Relaxed point defects in Cu3Au4Al (I4/mmm)

Each is one defect in a periodic cell, named by the atoms that it adds and removes. Nearby atoms may have rearranged, and its site needn't be the most stable one. Unless it was free, the lattice is the bulk crystal's, which may come from another functional.

One Cu vacancy (Al6Au24Cu17), relaxed in r2SCAN:
47
Lattice="2.1229 6.3686 -6.572 6.3686 2.1229 6.572 2.1229 -6.3686 -6.572" pbc="T T T"
Cu 4.321 -0.045 -9.904
Au 4.287 2.105 -8.291
Au 4.213 -2.089 -8.145
Au 6.357 0.045 -8.099
Al 4.245 -4.215 -6.599
Cu 2.201 2.094 -6.604
Al 4.315 4.173 -6.613
Al 4.215 0.061 -6.49
Cu 6.318 2.186 -6.475
Au 4.208 6.361 -5.092
Au 2.131 -4.282 -4.97
Au 8.591 2.121 -5.004
Au 2.165 4.274 -5.044
Au 4.229 -2.138 -4.906
Au 2.084 0.018 -4.892
Au 6.375 -0.022 -4.887
Au 4.225 2.153 -4.796
Au 6.343 4.302 -4.84
Cu 4.325 -4.338 -3.323
Cu 6.433 -2.244 -3.331
Cu 2.097 -2.1 -3.287
Cu 4.176 -0.017 -3.251
Cu 8.573 -0.037 -3.329
Cu 6.438 2.14 -3.321
Cu 8.518 4.223 -3.285
Cu 2.042 2.16 -3.243
Cu 4.181 4.367 -3.24
Cu 6.289 6.461 -3.249
Au 6.389 -0.03 -1.776
Au 4.271 -2.18 -1.732
Au 4.239 2.145 -1.685
Au 8.53 2.105 -1.68
Au 6.385 4.261 -1.666
Au 2.023 0.002 -1.568
Au 8.483 6.405 -1.602
Au 6.407 -4.238 -1.48
Au 8.449 -2.151 -1.528
Cu 4.296 -0.063 -0.097
Al 6.399 2.062 -0.082
Al 6.299 -2.05 0.041
Cu 8.413 0.029 0.032
Cu 4.246 4.246 0
Al 6.369 6.338 0.027
Au 4.257 2.078 1.527
Au 6.401 4.212 1.573
Au 6.328 0.018 1.719
Cu 6.293 2.168 3.332
